Relaxed surfaces of Ni2ZrGe (P63/mmc)

Miller indices refer to the conventional cell with roughly a = 4.1 Å, c = 8.2 Å. A slab's termination, or an adsorbate's site, needn't be the most stable one. Unless it was free, the lattice is the bulk crystal's, which may come from another functional.

A (11-20) slab (10 Ge, 20 Ni and 10 Zr atoms), relaxed in r2SCAN:
40
Lattice="6.9788 0 0 0 8.1042 0 0 0 23.0584" pbc="T T F"
Ge 0 0 7.441
Ge 0 4.052 7.441
Ni 4.665 0.703 7.584
Zr 2.319 2.026 7.576
Ni 4.665 3.35 7.584
Ni 2.314 4.755 7.584
Zr 4.66 6.078 7.576
Ni 2.314 7.402 7.584
Ge 3.489 0 9.499
Ni 1.14 0.703 9.515
Zr 5.81 2.026 9.513
Ni 1.14 3.349 9.515
Ge 3.489 4.052 9.499
Ni 5.839 4.755 9.515
Zr 1.169 6.078 9.513
Ni 5.839 7.401 9.515
Ge 0 0 11.529
Ni 4.656 0.674 11.529
Zr 2.32 2.026 11.529
Ni 4.656 3.378 11.529
Ge 0 4.052 11.529
Ni 2.322 4.726 11.529
Zr 4.659 6.078 11.529
Ni 2.322 7.43 11.529
Ni 1.14 0.703 13.543
Zr 5.81 2.026 13.545
Ni 1.14 3.349 13.543
Ni 5.839 4.755 13.543
Zr 1.169 6.078 13.545
Ni 5.839 7.401 13.543
Ge 3.489 0 13.56
Ge 3.489 4.052 13.56
Ni 4.665 0.703 15.474
Zr 2.319 2.026 15.482
Ni 4.665 3.35 15.474
Ni 2.314 4.755 15.474
Zr 4.66 6.078 15.482
Ni 2.314 7.402 15.474
Ge 0 0 15.617
Ge 0 4.052 15.617

A (11-20) slab with H added as an adsorbate (10 Ge, 1 H, 20 Ni and 10 Zr atoms), relaxed in r2SCAN with the first 24 atoms held:
41
Lattice="6.9788 0 0 0 8.1042 0 0 0 23.0584" pbc="T T F"
Ge 0 0 6.191
Ge 0 4.052 6.191
Ni 4.665 0.703 6.334
Zr 2.319 2.026 6.326
Ni 4.665 3.349 6.334
Ni 2.314 4.755 6.334
Zr 4.659 6.078 6.326
Ni 2.314 7.402 6.334
Ge 3.489 0 8.249
Ge 3.489 4.052 8.249
Ni 1.14 0.703 8.265
Zr 5.81 2.026 8.263
Ni 1.14 3.349 8.265
Ni 5.839 4.755 8.265
Zr 1.169 6.078 8.263
Ni 5.839 7.401 8.265
Ge 0 0 10.279
Ni 4.656 0.674 10.279
Zr 2.32 2.026 10.279
Ni 4.656 3.378 10.279
Ge 0 4.052 10.279
Ni 2.322 4.726 10.279
Zr 4.659 6.078 10.279
Ni 2.322 7.43 10.279
Ni 1.163 0.694 12.305
Zr 5.816 2.018 12.298
Ni 1.148 3.343 12.291
Ge 3.491 4.055 12.308
Ni 5.834 4.756 12.287
Zr 1.164 6.082 12.3
Ni 5.82 7.404 12.303
Ge 3.492 8.103 12.282
Ni 4.666 3.356 14.234
Ni 2.313 4.739 14.233
Ni 4.657 0.672 14.255
Zr 2.332 2.037 14.25
Zr 4.647 6.072 14.259
Ni 2.326 7.442 14.258
Ge 6.978 4.055 14.366
Ge 0.007 8.097 14.353
H 3.597 7.91 15.267

A (11-20) slab with H added as an adsorbate (10 Ge, 1 H, 20 Ni and 10 Zr atoms), relaxed in r2SCAN with the first 24 atoms held:
41
Lattice="6.9788 0 0 0 8.1042 0 0 0 23.0584" pbc="T T F"
Ge 0 0 6.191
Ge 0 4.052 6.191
Ni 4.665 0.703 6.334
Zr 2.319 2.026 6.326
Ni 4.665 3.349 6.334
Ni 2.314 4.755 6.334
Zr 4.659 6.078 6.326
Ni 2.314 7.402 6.334
Ge 3.489 0 8.249
Ge 3.489 4.052 8.249
Ni 1.14 0.703 8.265
Zr 5.81 2.026 8.263
Ni 1.14 3.349 8.265
Ni 5.839 4.755 8.265
Zr 1.169 6.078 8.263
Ni 5.839 7.401 8.265
Ge 0 0 10.279
Ni 4.656 0.674 10.279
Zr 2.32 2.026 10.279
Ni 4.656 3.378 10.279
Ge 0 4.052 10.279
Ni 2.322 4.726 10.279
Zr 4.659 6.078 10.279
Ni 2.322 7.43 10.279
Ge 3.489 0 12.308
Ni 1.147 0.707 12.291
Zr 5.816 2.03 12.298
Ni 1.161 3.355 12.304
Ge 3.489 4.052 12.281
Ni 5.818 4.749 12.304
Zr 1.163 6.074 12.298
Ni 5.832 7.397 12.291
Ni 4.667 0.69 14.233
Ni 2.312 7.415 14.233
Zr 2.338 2.022 14.257
Ni 4.659 3.384 14.252
Ni 2.32 4.721 14.252
Zr 4.641 6.082 14.257
Ge 0 0 14.366
Ge 0 4.052 14.353
H 3.489 4.052 15.277

A (11-20) slab with H added as an adsorbate (10 Ge, 1 H, 20 Ni and 10 Zr atoms), relaxed in r2SCAN with the first 24 atoms held:
41
Lattice="6.9788 0 0 0 8.1042 0 0 0 23.0584" pbc="T T F"
Ge 0 0 6.191
Ge 0 4.052 6.191
Ni 4.665 0.703 6.334
Zr 2.319 2.026 6.326
Ni 4.665 3.349 6.334
Ni 2.314 4.755 6.334
Zr 4.659 6.078 6.326
Ni 2.314 7.402 6.334
Ge 3.489 0 8.249
Ge 3.489 4.052 8.249
Ni 1.14 0.703 8.265
Zr 5.81 2.026 8.263
Ni 1.14 3.349 8.265
Ni 5.839 4.755 8.265
Zr 1.169 6.078 8.263
Ni 5.839 7.401 8.265
Ge 0 0 10.279
Ni 4.656 0.674 10.279
Zr 2.32 2.026 10.279
Ni 4.656 3.378 10.279
Ge 0 4.052 10.279
Ni 2.322 4.726 10.279
Zr 4.659 6.078 10.279
Ni 2.322 7.43 10.279
Ni 1.154 0.691 12.318
Zr 5.809 2.026 12.279
Ni 1.154 3.361 12.318
Ge 3.494 4.057 12.304
Ni 5.845 4.752 12.291
Zr 1.157 6.078 12.27
Ni 5.845 7.404 12.291
Ge 3.494 8.099 12.304
Ni 4.656 0.711 14.218
Ni 4.656 3.341 14.218
Ni 2.302 4.733 14.247
Zr 4.677 6.078 14.217
Ni 2.302 7.424 14.247
Zr 2.329 2.026 14.253
Ge 6.958 0.045 14.371
Ge 6.958 4.007 14.371
H 2.678 6.078 15.127
